Relaxed structures: amorphous SiO2/HfO2 with an oxide layer of 75% Ba and 25% Nd

Each slab has the added oxide between SiO2 below and HfO2 above. Learned potentials melted, quenched and relaxed it. DFT then relaxed only its middle, for up to 12 steps.

A slab (Ba6Hf24Nd2O105Si24), relaxed in r2SCAN:
161
Lattice="10.5 0 0 0 10.5 0 0 0 30" pbc="T T F"
O 3.771 7.743 5.44
O 9.585 5.311 5.544
O 9.933 0.17 5.718
O 9.465 2.635 5.667
O 1.26 6.575 5.717
O 5.697 9.625 5.721
O 1.648 9.165 5.818
O 7.476 1.032 6.081
Si 2.315 7.725 6.136
O 9.752 8.157 6.097
O 6.062 6.858 6.211
Si 5.131 8.196 6.227
Si 10.224 6.617 6.282
Si 9.016 1.282 6.434
O 4.958 1.707 6.417
Si 0.182 9.459 6.434
Si 6.038 0.501 6.543
Si 9.757 3.975 6.472
O 5.662 4.224 6.785
O 0.708 3.971 7.189
Si 4.71 3.021 7.355
O 3.136 3.356 7.383
Si 5.891 5.716 7.385
O 8.655 4.036 7.66
O 2.402 7.455 7.746
O 4.741 8.423 7.798
O 9.818 6.382 7.853
O 0.458 9.829 8.01
O 6.136 0.165 8.103
O 9.345 1.273 8.055
Si 1.774 3.389 8.254
O 4.539 5.926 8.277
O 7.151 5.95 8.374
Si 8.667 5.42 8.494
Si 3.788 7.325 8.553
O 1.317 1.88 8.685
Si 0.189 0.711 8.844
O 5.104 2.772 8.9
O 1.641 4.163 9.602
Si 6.396 0.119 9.726
O 7.855 9.859 9.944
O 9.183 5.36 10.031
O 3.538 7.466 10.143
O 10.362 0.234 10.348
O 6.695 1.618 10.412
Si 5.695 2.893 10.409
O 9.593 8.05 10.53
O 5.296 9.913 10.613
Si 9.202 9.617 10.755
O 6.493 4.224 10.963
Si 9.285 6.576 11.128
O 4.391 2.792 11.38
Ba 0.036 3.288 11.365
O 2.933 5.147 11.469
Si 3.243 6.72 11.553
O 7.787 6.46 11.774
Ba 3.112 0.178 11.902
Si 3.334 3.75 12.235
Si 7.283 4.92 12.238
O 10.424 6.149 12.175
O 2.058 7.589 12.259
O 9.011 9.846 12.34
O 4.564 6.798 12.52
O 2.148 2.769 12.61
O 8.465 4.072 12.857
Ba 6.556 8.764 12.872
O 0.898 0.22 13.195
Si 0.889 6.967 13.269
O 4.081 4.322 13.55
O 6.376 5.304 13.552
Si 10.141 9.864 13.597
Si 4.806 5.734 13.781
O 10.46 8.226 13.809
O 4.597 10.007 13.821
O 1.385 6.072 14.437
O 9.359 10.237 14.924
O 4.513 6.471 15.146
O 7.24 7.477 15.181
Ba 1.412 1.947 15.31
Si 5.128 10.32 15.295
O 6.734 10.454 15.338
Nd 8.013 4.396 15.392
O 9.307 2.537 15.706
O 6.596 2.647 15.871
O 4.319 1.025 16.018
O 3.215 3.604 16.087
Nd 9.173 8.106 16.179
Hf 8.051 1.197 16.363
O 4.794 9.087 16.401
O 9.469 5.75 16.619
Hf 5.862 7.187 16.565
O 1.889 10.265 16.801
Hf 4.822 3.01 16.867
O 6.092 5.111 16.887
Ba 2.278 5.802 16.866
O 9.111 10.134 17.456
Hf 3.7 10.284 17.79
O 7.415 7.215 18.005
O 0.141 7.661 18.143
Hf 0.458 10.359 18.205
O 0.676 1.785 18.338
O 7.543 1.766 18.27
O 4.512 6.909 18.258
O 4.194 1.643 18.384
O 4.378 4.164 18.605
Hf 9.44 5.895 18.625
O 7.959 4.593 19.026
Hf 6.011 5.49 19.02
O 0.44 4.631 19.092
O 2.38 9.229 19.13
O 4.997 9.556 19.186
Ba 7.614 9.419 19.812
Hf 7.596 2.785 19.98
Hf 0.678 2.876 19.976
Hf 4.142 7.977 19.976
O 10.351 9.797 20.012
Hf 4.397 2.745 20.087
Hf 0.757 8.053 20.102
O 5.987 4.068 20.438
O 2.478 2.142 20.532
O 9.427 2.066 20.532
O 5.824 6.932 20.504
O 9.599 6.901 20.463
O 6.009 1.558 20.562
O 2.448 6.965 20.56
O 0.718 2.956 22.201
O 4.224 2.955 22.194
O 7.722 2.956 22.197
O 0.723 8.207 22.211
O 4.225 8.207 22.211
O 7.726 8.21 22.212
O 0.722 0.429 22.398
O 4.223 0.428 22.397
O 7.723 0.428 22.405
O 0.724 5.681 22.398
O 4.224 5.681 22.394
O 7.723 5.683 22.399
Hf 2.473 1.545 22.681
Hf 5.972 1.544 22.682
Hf 9.472 1.546 22.686
Hf 2.474 6.798 22.692
Hf 5.973 6.799 22.691
Hf 9.474 6.799 22.693
Hf 0.722 4.209 23.785
Hf 4.223 4.208 23.779
Hf 7.721 4.208 23.783
Hf 0.722 9.463 23.793
Hf 4.222 9.462 23.794
Hf 7.723 9.46 23.797
O 2.474 2.916 24.15
O 2.472 0.112 24.215
O 5.969 0.109 24.218
O 9.474 0.111 24.219
O 5.971 2.914 24.151
O 9.469 2.916 24.158
O 2.474 5.357 24.212
O 5.97 5.355 24.212
O 9.472 5.356 24.212
O 2.473 8.169 24.165
O 5.974 8.166 24.166
O 9.475 8.168 24.168

A slab (Ba6Hf24Nd2O105Si24), relaxed in r2SCAN:
161
Lattice="10.5 0 0 0 10.5 0 0 0 30" pbc="T T F"
O 0.125 0.099 5.46
O 0.422 7.996 5.518
O 2.744 9.601 5.667
O 8.546 9.056 5.764
O 8.246 1.367 5.885
Si 1.164 9.407 5.926
O 8.871 6.288 6.028
O 7.656 3.997 6.069
Si 9.131 0.048 6.167
Si 9.46 7.758 6.248
O 4.395 0.877 6.617
O 6.388 6.367 6.604
O 4.925 8.612 6.682
Si 7.702 5.45 6.804
Si 7.792 2.586 6.875
Si 3.871 9.848 6.852
O 3.899 6.18 7.325
O 3.931 3.467 7.429
Si 5.206 7.167 7.365
O 6.352 2.299 7.528
O 1.158 9.436 7.538
Si 4.771 2.083 7.66
O 9.299 10.493 7.797
O 9.624 7.905 7.884
O 8.867 2.793 8.086
Si 3.706 4.853 8.26
Si 10.282 9.322 8.344
O 7.91 5.144 8.409
O 3.472 9.816 8.44
O 5.641 7.363 8.93
O 2.251 5.004 8.959
O 4.45 1.598 9.174
Si 8.786 3.986 9.197
O 4.849 4.93 9.436
O 10.249 4.617 9.533
Si 4.092 0.107 9.674
O 10.343 9.508 9.942
O 5.425 9.821 10.147
Si 1.186 4.998 10.17
Si 5.147 6.391 10.17
O 7.962 0.16 10.303
O 10.349 1.579 10.475
O 8.236 3.471 10.639
Si 9.514 0.18 10.697
O 2.971 0.227 10.804
O 3.844 6.924 10.879
Si 6.51 0.122 11.037
O 1.628 3.652 11.088
O 0.99 6.346 11.108
O 5.95 1.568 11.299
O 6.315 6.236 11.356
Si 0.712 2.388 11.58
Si 8.603 3.59 12.23
O 1.784 8.914 12.19
Si 2.446 10.444 12.297
O 9.55 10.439 12.291
Si 1.077 7.398 12.394
O 6.55 9.739 12.432
O 1.536 1.349 12.524
O 10.181 3.184 12.591
O 8.386 5.142 12.623
Si 6.884 5.757 12.818
O 10.081 7.881 12.94
Ba 4.259 7.727 13.08
Nd 5.486 2.449 13.213
O 7.799 2.652 13.227
O 3.586 10.465 13.402
O 5.847 4.712 13.519
Si 9.727 9.382 13.489
O 1.849 6.639 13.59
O 7.035 6.972 13.864
Si 6.729 9.909 14.029
Ba 1.929 4.161 14.32
O 8.272 9.386 14.318
O 6.486 0.878 14.621
O 0.199 9.963 14.603
O 5.699 8.992 14.877
O 4.122 2.981 15.16
Ba 8.998 1.526 15.299
Hf 6.759 7.447 15.801
Ba 3.991 0.234 15.944
O 5.203 6.352 16.182
Ba 0.094 7.979 16.204
Nd 5.682 4.102 16.322
O 0.806 5.421 16.462
O 7.983 6.075 16.697
O 7.464 2.804 16.94
O 7.467 8.901 17.025
O 2.205 9.028 17.047
O 1.29 2.904 17.081
Si 0.625 4.292 17.562
Ba 3.136 6.358 17.683
O 4.206 3.782 18.319
O 9.631 4.223 18.333
O 1.324 0.738 18.649
O 6.526 0.683 18.555
O 9.045 0.724 18.64
O 3.794 0.813 18.636
Hf 8.201 6.039 18.631
O 9.369 7.859 18.602
O 4.314 8.411 18.555
Hf 7.691 2.33 18.819
Hf 2.505 2.41 18.879
Hf 2.505 9.473 18.934
Hf 7.758 9.475 18.88
O 1.494 4.545 18.979
O 6.884 4.535 19.078
O 6.89 7.342 19.326
O 1.642 7.534 19.323
Hf 5.182 0.715 20.144
Hf 10.451 0.739 20.15
Hf 5.127 4.125 20.102
Hf 5.174 7.911 20.214
Hf 10.452 4.095 20.314
Hf 10.492 7.92 20.261
O 6.305 2.43 20.355
O 1.131 2.468 20.432
O 6.379 9.573 20.429
O 4.324 5.997 20.496
O 9.444 5.961 20.539
O 1.083 9.628 20.517
O 3.769 2.575 20.633
O 9.075 2.619 20.564
O 9.084 9.527 20.653
O 3.824 9.572 20.732
O 5.026 0.783 22.326
O 10.279 0.785 22.338
O 5.026 4.29 22.331
O 10.278 4.287 22.339
O 5.026 7.783 22.328
O 10.279 7.782 22.338
O 2.499 0.783 22.524
O 7.751 0.785 22.528
O 2.497 4.287 22.518
O 7.752 4.285 22.528
O 2.496 7.781 22.524
O 7.75 7.785 22.53
Hf 3.616 2.536 22.806
Hf 8.869 2.534 22.819
Hf 3.617 6.035 22.811
Hf 8.868 6.037 22.822
Hf 3.614 9.533 22.808
Hf 8.867 9.535 22.82
Hf 1.034 0.783 23.919
Hf 6.277 0.783 23.913
Hf 1.034 4.284 23.92
Hf 6.28 4.285 23.916
Hf 1.032 7.782 23.922
Hf 6.276 7.784 23.916
O 2.181 2.537 24.335
O 4.984 2.536 24.28
O 7.425 2.534 24.34
O 10.238 2.535 24.293
O 2.181 6.03 24.342
O 4.982 6.043 24.289
O 7.424 6.033 24.344
O 10.236 6.04 24.299
O 2.182 9.531 24.341
O 4.983 9.536 24.281
O 7.425 9.535 24.344
O 10.239 9.536 24.291

A slab (Ba6Hf24Nd2O105Si24), relaxed in r2SCAN:
161
Lattice="10.5 0 0 0 10.5 0 0 0 30" pbc="T T F"
O 7.008 1.477 5.421
O 7.602 4.289 5.454
O 7.91 9.407 5.506
O 3.692 1.853 5.621
O 3.615 4.779 5.722
O 8.846 6.849 5.679
O 2.352 7.379 5.797
O 5.194 10.15 5.825
O 0.074 8.82 6.03
O 2.514 9.981 6.123
Si 6.789 10.482 6.066
Si 7.038 2.917 6.191
Si 9.007 8.393 6.232
Si 7.943 5.652 6.327
Si 3.836 0.393 6.375
Si 3.943 3.288 6.376
Si 2.973 6.073 6.544
Si 1.629 8.667 6.518
O 6.534 6.389 6.639
O 5.534 3.272 6.732
O 1.665 5.462 7.295
O 8.116 2.613 7.357
O 2.869 3.189 7.606
O 4.109 6.675 7.55
O 8.678 5.124 7.691
O 6.96 10.434 7.686
O 8.649 8.45 7.831
O 0.127 3.354 7.909
O 3.984 0.674 7.981
Si 5.672 6.67 7.97
Si 1.584 4.051 8.073
O 1.655 8.47 8.144
Si 9.042 3.619 8.205
Si 7.398 9.168 8.607
O 1.19 1.111 8.748
O 6.181 8.06 8.666
O 5.913 5.393 8.938
Si 2.688 0.898 9.049
O 1.939 4.3 9.648
Si 1.772 8.764 9.745
O 8.703 3.455 9.767
O 2.84 9.986 9.951
O 7.95 9.508 10.07
O 3.285 1.971 10.162
O 0.275 9.164 10.239
Si 5.567 5.28 10.528
Si 2.974 3.504 10.641
O 4.478 4.105 10.758
O 2.411 7.622 10.75
Ba 5.236 0.028 10.97
Si 9.318 8.959 10.977
O 4.889 6.626 11.075
O 6.986 4.965 11.24
Si 8.081 3.741 11.26
O 9.112 7.448 11.434
O 7.193 2.409 11.649
Ba 0.261 1.484 11.832
Si 3.667 7.385 11.919
O 2.205 3.577 12.039
O 9.307 3.915 12.249
O 9.213 9.959 12.217
Ba 0.486 5.861 12.319
O 4.388 8.702 12.479
O 4.915 1.687 12.766
Si 6.376 2.288 13.088
O 3.011 6.466 13.072
Ba 7.721 8.287 13.504
O 7.216 1.17 13.926
O 2.149 1.388 13.851
Nd 3.612 3.263 13.862
O 6.1 3.665 13.857
O 10.2 0.88 14.614
O 9.283 6.773 14.963
Si 1.148 1.423 15.077
Hf 8.388 0.947 15.439
O 0.914 3.069 15.411
Ba 7.275 5.083 15.645
O 4.146 4.983 15.7
Ba 3.535 7.385 15.662
O 8.268 9.449 15.652
O 3.575 2.481 16.1
O 8.893 2.878 16.186
O 1.012 7.567 16.336
Si 10.097 6.767 16.35
O 1.526 0.643 16.483
Si 10.335 3.533 16.553
O 10.229 5.145 16.701
Si 4.292 3.795 16.776
O 7.129 0.743 17.026
O 5.874 3.544 17.036
O 6.46 7.347 17.172
Hf 7.471 9.186 17.506
O 9.308 7.403 17.707
Hf 2.651 1.69 17.868
O 0.489 2.98 17.94
Nd 0.828 9.152 18.07
O 3.441 3.836 18.164
O 4.625 1.445 18.3
O 5.514 9.326 18.293
O 9.287 10.218 18.307
Hf 6.581 2.155 18.357
O 3.75 6.939 18.582
O 2.719 10.32 18.812
O 8.307 3.178 19.07
Hf 5.675 7.396 19.091
O 0.904 7.3 19.522
O 7.629 8.513 19.516
O 7.274 6.044 19.71
O 6.812 0.67 19.811
O 2.05 2.281 19.773
O 5.837 3.513 19.76
Hf 9.188 7.101 19.83
Hf 4.559 10.425 19.759
Hf 0.352 3.334 19.917
Hf 3.746 3.508 20.2
O 1.874 4.771 20.241
Hf 2.663 6.601 20.226
Hf 8.642 10.492 20.204
Hf 7.52 4.229 20.472
O 9.627 5.098 20.585
O 4.629 8.543 20.624
O 9.849 1.667 20.68
O 4.395 5.394 20.73
O 9.778 8.833 20.722
O 4.43 1.675 20.816
O 3.211 3.472 22.332
O 8.461 3.462 22.333
O 3.21 6.98 22.335
O 8.461 6.964 22.336
O 3.211 10.478 22.339
O 8.46 10.461 22.338
O 0.49 3.469 22.534
O 5.74 3.469 22.528
O 0.488 6.974 22.535
O 5.74 6.972 22.53
O 0.49 10.471 22.534
O 5.74 10.469 22.531
Hf 4.625 1.719 22.817
Hf 9.876 1.718 22.82
Hf 4.628 5.221 22.814
Hf 9.878 5.218 22.819
Hf 4.623 8.721 22.821
Hf 9.874 8.721 22.823
Hf 1.966 3.471 23.92
Hf 7.213 3.464 23.918
Hf 1.963 6.974 23.922
Hf 7.211 6.964 23.921
Hf 1.961 10.474 23.925
Hf 7.209 10.464 23.922
O 0.815 1.723 24.35
O 3.258 1.727 24.294
O 6.064 1.717 24.345
O 8.505 1.712 24.291
O 0.82 5.223 24.345
O 3.261 5.224 24.286
O 6.067 5.218 24.342
O 8.51 5.208 24.291
O 3.256 8.725 24.295
O 6.063 8.717 24.349
O 8.505 8.709 24.297
O 0.813 8.726 24.351

A slab (Ba6Hf24Nd2O105Si24), relaxed in r2SCAN:
161
Lattice="10.5 0 0 0 10.5 0 0 0 30" pbc="T T F"
O 9.705 2.914 5.442
O 0.666 5.363 5.36
O 2.442 7.147 5.729
O 4.953 0.424 5.8
O 10.183 0.298 5.869
O 7.594 1.298 5.88
O 0.193 8.203 5.966
O 2.316 9.972 5.966
Si 9.18 1.547 6.218
Si 10.303 4.247 6.175
O 4.221 5.457 6.208
Si 0.956 6.766 6.183
O 5.508 2.968 6.336
O 4.506 8.368 6.428
Si 0.749 9.684 6.432
Si 6.073 1.426 6.482
O 6.653 5.391 6.473
Si 3.874 9.891 6.503
O 9.153 5.271 6.634
Si 3.725 6.947 6.665
Si 5.353 4.503 6.853
O 0.578 3.699 7.497
Si 7.882 5.614 7.479
O 9.308 1.839 7.817
O 0.909 6.389 7.782
O 6.154 0.969 8.048
O 7.91 7.113 8.129
O 0.769 9.697 8.065
O 3.804 10.355 8.067
O 3.369 6.848 8.262
O 5.13 4.514 8.474
Si 10.492 2.656 8.592
O 7.689 4.542 8.7
Si 4.909 0.551 9.017
O 1.204 1.643 8.97
Si 2.011 6.292 8.968
Si 0.863 0.104 9.41
Si 6.317 4.641 9.562
O 2.237 4.827 9.648
O 4.326 1.867 9.774
Si 7.684 7.111 9.758
O 9.914 3.419 9.871
O 9.872 0.135 10.083
O 6.36 6.169 10.151
O 1.471 7.232 10.181
O 5.544 10.171 10.196
O 7.451 8.562 10.312
O 8.977 6.427 10.442
O 1.88 10.194 10.603
O 6.161 3.554 10.732
Si 4.885 2.56 11.14
Si 2.384 4.428 11.211
Si 6.63 9.592 11.264
Si 10.089 3.353 11.469
Si 9.429 0.402 11.618
O 3.731 3.663 11.59
O 7.871 0.051 11.79
O 1.174 3.522 11.762
Si 1.451 7.087 11.799
O 9.5 1.976 12.022
Si 9.07 6.116 12.046
O 2.445 5.808 12.094
O 9.226 4.488 12.197
Si 1.743 9.983 12.245
O 5.228 1.713 12.409
O 0.018 6.775 12.462
O 2.075 8.387 12.48
O 5.883 9.007 12.527
O 0.101 10.218 12.543
Ba 5.193 6.454 12.909
O 7.848 6.631 12.873
O 2.734 0.292 13.167
Ba 7.214 2.793 13.898
Nd 3.357 2.63 14.237
O 5.09 4.419 14.369
Nd 4.772 9.999 14.373
O 1.102 2.136 14.661
O 8.573 0.863 14.891
O 4.31 7.72 14.94
Ba 8.573 7.963 15.009
Hf 10.464 0.589 15.177
O 0.299 9.165 15.195
O 5.045 1.538 15.255
O 9.024 5.378 15.654
O 6.503 9.165 15.864
O 3.119 3.883 16.144
Ba 1.926 7.661 16.298
O 6.98 3.686 16.393
Hf 4.979 4.52 16.388
Ba 0.463 3.724 16.601
O 6.67 6.218 16.624
Si 7.859 5.044 16.706
Hf 5.249 7.893 16.725
O 3.816 9.537 16.852
O 10.442 0.995 17.104
Ba 7.162 0.769 17.253
O 4.1 6.169 17.294
O 8.577 4.779 18.155
O 4.914 3.93 18.442
O 8.942 9.422 18.513
O 1.625 6.372 18.589
O 5.277 8.605 18.637
O 1.718 9.017 18.58
O 1.729 3.7 18.69
Hf 3.661 10.152 18.834
Hf 0.205 10.487 18.835
Hf 3.162 5.087 18.885
O 5.08 1.112 19.241
O 2.175 0.961 19.307
O 10.196 1.52 19.895
O 7.218 6.667 20.015
Hf 5.233 2.886 20.127
Hf 8.69 5.076 20.098
O 9.916 6.727 20.072
Hf 1.608 7.679 20.089
Hf 1.302 2.597 20.232
O 3.62 6.522 20.241
Hf 8.632 8.309 20.151
Hf 5.412 7.615 20.327
O 3.442 3.723 20.635
O 6.934 3.909 20.615
O 3.473 9.086 20.588
O 0.027 9.178 20.633
O 10.351 4.079 20.711
O 6.845 9.122 20.741
O 1.661 2.686 22.329
O 5.164 2.684 22.325
O 8.662 2.688 22.324
O 1.669 7.937 22.311
O 5.164 7.935 22.322
O 8.663 7.938 22.315
O 1.669 5.212 22.514
O 5.166 5.211 22.515
O 8.667 5.215 22.512
O 1.667 10.467 22.508
O 5.168 10.463 22.521
O 8.665 10.465 22.515
Hf 3.417 4.096 22.808
Hf 6.917 4.098 22.803
Hf 10.415 4.1 22.809
Hf 3.416 9.349 22.8
Hf 6.917 9.35 22.805
Hf 10.416 9.352 22.794
Hf 1.665 1.431 23.909
Hf 5.167 1.435 23.91
Hf 8.666 1.436 23.908
Hf 1.669 6.689 23.898
Hf 5.168 6.683 23.905
Hf 8.668 6.688 23.9
O 3.413 0.286 24.329
O 6.919 0.286 24.336
O 10.418 0.288 24.326
O 3.416 2.728 24.284
O 6.914 2.729 24.279
O 10.41 2.732 24.286
O 3.419 5.538 24.33
O 6.918 5.536 24.328
O 10.418 5.543 24.328
O 3.411 7.981 24.275
O 6.92 7.978 24.277
O 10.418 7.983 24.265

A slab (Ba6Hf24Nd2O105Si24), relaxed in r2SCAN:
161
Lattice="10.5 0 0 0 10.5 0 0 0 30" pbc="T T F"
O 9.567 7.525 5.303
O 6.724 8.22 5.282
O 1.742 6.793 5.759
O 4.538 7.1 5.803
Si 8.147 7.855 6.071
Si 5.357 8.448 6.22
Si 0.199 6.823 6.282
O 7.968 3.675 6.452
O 10.166 5.298 6.531
Si 3.17 6.574 6.531
O 4.016 9.436 6.562
O 6.979 1.038 6.744
O 5.403 3.307 6.732
O 3.407 5.007 6.783
O 7.877 6.436 6.916
O 8.493 9.266 6.853
Si 6.842 2.643 7.08
Si 8.683 5.002 7.137
O 6.141 8.973 7.577
Si 7.304 10.127 7.565
Si 4.506 4.257 7.699
O 0.11 7.643 7.683
O 3.148 7.397 7.936
Si 3.329 9.028 8.011
O 1.824 9.548 8.26
O 5.345 5.358 8.612
O 6.963 2.756 8.69
O 3.683 3.305 8.71
O 8.854 4.557 8.711
O 0.968 3.372 8.811
Si 0.592 8.653 8.847
O 7.638 0.006 9.091
O 9.391 1.949 9.337
O 4.172 9.455 9.326
O 10.077 9.801 9.331
Si 9.92 3.467 9.374
Si 2.36 3.159 9.684
Si 9.065 0.433 9.814
Si 6.331 2.521 10.177
Si 5.401 5.545 10.245
O 0.861 7.82 10.198
O 5.505 1.109 10.255
O 2.493 1.709 10.41
Si 5.053 10.046 10.512
O 5.617 3.908 10.644
O 6.796 6.406 10.577
O 9.997 3.93 10.922
O 2.129 4.246 10.903
O 6.251 9.056 11.074
O 4.284 6.14 11.165
O 8.866 7.827 11.207
O 7.462 2.439 11.348
O 8.986 0.421 11.434
Si 10.445 7.569 11.507
Si 7.209 7.709 11.509
Si 0.762 4.519 11.738
O 3.87 10.194 11.65
Si 2.742 0.967 11.857
O 0.468 6.09 11.972
O 1.317 0.313 12.292
Si 8.216 1.465 12.435
O 0.466 8.397 12.806
Ba 6.945 4.701 12.881
O 3.421 1.763 13.036
O 7.072 7.379 13.047
O 0.846 3.832 13.205
O 7.18 0.742 13.404
O 9.086 2.485 13.378
Ba 3.036 6.859 13.555
Si 1.05 9.788 13.567
Nd 5.048 10.327 13.878
O 9.101 5.066 14.044
Si 9.954 3.739 14.139
O 2.495 9.478 14.225
O 5.165 4.797 14.592
O 10.431 10.233 14.618
Ba 9.294 7.43 14.983
O 5.397 8.565 15.09
O 4.956 1.397 15.44
Ba 2.042 1.89 15.362
O 1.005 6.318 15.418
O 10.332 3.163 15.575
Ba 8.44 1.403 15.863
Hf 5.208 3.261 15.938
Nd 5.564 6.633 15.991
O 3.369 6.886 16.276
O 7.097 3.784 16.367
O 3.444 3.859 16.46
Si 1.857 6.614 16.725
Ba 3.716 9.423 17.265
O 1.352 7.937 17.592
O 5.844 7.942 17.948
O 1.5 0.213 18.014
O 1.791 5.511 18.002
O 8.864 8.101 18.005
O 8.882 0.094 18.148
O 5.834 0.212 18.084
O 8.93 2.803 18.14
O 5.297 2.885 18.082
O 5.358 5.372 18.121
O 1.773 2.917 18.199
O 8.9 5.331 18.18
Hf 7.181 4.025 18.417
Hf 3.556 4.032 18.481
Hf 0.065 9.35 18.506
Hf 0.05 3.986 18.564
Hf 7.201 9.29 18.631
O 3.587 7.793 19.495
Hf 5.376 6.768 19.628
Hf 1.889 1.387 19.665
Hf 5.327 1.386 19.654
Hf 8.859 1.466 19.735
Hf 8.879 6.698 19.665
Hf 1.917 6.792 19.733
O 3.606 2.592 19.881
O 7.098 2.568 19.853
O 0.163 7.875 19.919
O 0.09 2.588 20.017
O 3.617 0.14 20.072
O 0.159 5.309 20.114
O 3.535 5.343 20.11
O 7.129 5.338 20.081
O 7.171 7.86 20.066
O 0.095 0.048 20.17
O 7.19 0.064 20.217
O 1.871 1.219 21.808
O 5.383 1.22 21.805
O 8.876 1.226 21.806
O 1.879 6.469 21.801
O 5.374 6.471 21.803
O 8.875 6.474 21.8
O 1.877 3.939 21.997
O 5.376 3.942 21.993
O 8.876 3.946 22.001
O 1.874 9.191 21.998
O 5.375 9.193 22.002
O 8.875 9.197 21.997
Hf 0.127 5.058 22.283
Hf 3.626 5.057 22.284
Hf 7.125 5.06 22.283
Hf 0.125 10.311 22.29
Hf 3.625 10.306 22.288
Hf 7.125 10.312 22.29
Hf 1.875 2.472 23.391
Hf 5.376 2.474 23.388
Hf 8.875 2.473 23.392
Hf 1.874 7.719 23.387
Hf 5.374 7.721 23.389
Hf 8.874 7.724 23.385
O 0.123 1.178 23.766
O 3.627 1.177 23.758
O 7.129 1.179 23.766
O 0.127 3.621 23.815
O 3.626 3.619 23.814
O 7.123 3.622 23.812
O 0.127 6.427 23.755
O 3.626 6.425 23.759
O 7.124 6.428 23.758
O 0.123 8.869 23.814
O 3.622 8.867 23.817
O 7.125 8.87 23.815

A slab (Ba6Hf24Nd2O105Si24), relaxed in r2SCAN:
161
Lattice="10.5 0 0 0 10.5 0 0 0 29" pbc="T T F"
O 8.241 4.316 5.013
O 5.349 4.508 5.145
O 0.232 5.026 5.132
O 10.277 2.437 5.534
O 2.716 5.594 5.546
O 0.695 7.567 5.603
Si 9.689 3.949 5.718
Si 6.854 4.629 5.828
O 0.072 10.287 5.781
Si 1.188 6.043 5.95
O 8.18 1.117 5.975
O 2.595 9.152 5.962
Si 3.985 4.705 6.071
O 5.634 1.477 6.194
Si 9.772 1.103 6.333
O 3.477 3.138 6.31
O 6.851 6.189 6.337
Si 0.996 9.025 6.269
O 5.046 8.304 6.774
Si 7.044 1.832 6.889
Si 4.295 1.884 7.007
O 6.988 3.467 6.979
Si 3.743 9.258 7.111
O 3.729 0.395 7.324
O 9.613 4.097 7.346
O 4.532 5.652 7.322
Si 5.669 6.847 7.277
O 0.929 5.877 7.561
O 0.747 9.041 7.88
O 9.845 1.242 7.984
O 8.3 9.101 8.262
O 7.288 1.22 8.386
O 4.702 2.615 8.391
Si 10.188 5.199 8.384
O 3.22 8.6 8.504
Si 8.63 0.236 8.657
O 8.946 6.193 8.669
O 6.398 7.083 8.702
Si 8.03 7.617 9.04
Si 1.691 8.717 9.175
O 0.292 4.833 9.827
O 1.212 7.361 9.9
O 9.154 0.075 10.131
Si 4.829 2.299 10.065
O 1.655 9.903 10.25
O 4.522 0.797 10.389
O 3.914 3.545 10.613
O 7.852 7.666 10.59
Ba 6.848 5.287 10.764
Si 0.905 6.027 10.796
O 6.32 2.657 10.866
Ba 5.123 9.115 11.201
O 2.321 5.557 11.364
Si 9.027 0.136 11.72
O 1.652 1.53 11.84
Si 1.577 10.404 11.814
Si 3.483 4.512 11.858
O 10.231 6.342 11.861
O 8.542 1.628 12.037
O 7.796 9.728 12.204
Si 7.106 2.362 12.327
O 4.757 5.361 12.339
O 10.469 10.167 12.334
O 7.836 3.842 12.705
O 2.649 9.673 12.728
O 0.097 3.34 12.96
O 2.752 3.614 13.005
Si 1.519 2.546 13.104
Si 9.93 6.737 13.429
O 6.237 1.77 13.506
Si 9.214 3.767 13.709
O 8.675 7.766 13.678
O 6.089 8.53 13.663
Si 7.611 9.052 13.695
O 0.763 7.34 14.045
O 9.331 5.363 14.114
O 1.709 1.73 14.506
Ba 5.93 6.005 14.619
O 8.06 10.085 14.827
Ba 4.222 9.994 14.906
O 8.841 2.863 14.951
Ba 0.091 9.682 15.141
O 1.13 4.344 15.698
Nd 2.131 6.35 15.714
O 3.705 4.499 15.824
Nd 6.902 1.863 15.89
Hf 2.35 2.89 16.13
O 4.265 7.659 16.11
O 4.311 1.629 16.25
O 6.38 4.16 16.261
O 0.341 7.301 16.802
Ba 9.485 4.542 17.06
O 6.172 0.059 17.538
O 0.867 2.244 17.518
Hf 4.818 4.392 17.487
O 8.413 2.267 17.839
O 2.972 6.257 17.95
O 8.393 6.707 17.919
O 0.715 9.876 17.906
O 3.239 3.001 18.034
O 3.509 9.741 18.042
O 8.736 9.84 17.953
Hf 4.363 7.795 18.137
Hf 4.596 1.093 18.302
Hf 9.837 8.132 18.278
Hf 9.984 0.988 18.397
O 5.736 2.885 18.418
O 5.572 6.002 18.398
O 6.024 8.265 19.245
O 0.716 4.547 19.272
Hf 7.176 9.899 19.347
Hf 1.881 2.885 19.536
Hf 7.245 6.488 19.481
Hf 2.024 9.77 19.507
Hf 7.324 2.62 19.558
Hf 1.9 6.12 19.627
O 0.777 7.899 19.639
O 7.99 4.548 19.837
O 3.253 1.045 19.927
O 6.008 0.951 19.891
O 0.765 1.088 19.896
O 8.6 1.01 20.02
O 3.278 8 19.962
O 8.492 8.12 20.026
O 3.191 4.535 20.095
O 2.085 2.796 21.661
O 7.334 2.79 21.661
O 2.084 6.291 21.661
O 7.333 6.294 21.661
O 2.083 9.79 21.66
O 7.333 9.792 21.662
O 4.613 2.791 21.859
O 9.864 2.791 21.857
O 4.612 6.293 21.856
O 9.862 6.287 21.858
O 4.613 9.792 21.858
O 9.86 9.79 21.858
Hf 3.501 1.041 22.142
Hf 8.749 1.041 22.143
Hf 3.499 4.542 22.144
Hf 8.749 4.539 22.144
Hf 3.499 8.042 22.143
Hf 8.748 8.038 22.143
Hf 0.837 2.79 23.247
Hf 6.086 2.791 23.248
Hf 0.836 6.288 23.247
Hf 6.085 6.292 23.246
Hf 0.835 9.789 23.244
Hf 6.087 9.791 23.248
O 2.133 1.042 23.613
O 7.383 1.044 23.619
O 2.132 4.544 23.619
O 7.38 4.542 23.616
O 2.134 8.041 23.618
O 7.384 8.041 23.619
O 4.941 1.041 23.673
O 10.191 1.041 23.67
O 4.939 4.543 23.671
O 10.19 4.539 23.674
O 4.942 8.044 23.67
O 10.192 8.039 23.668
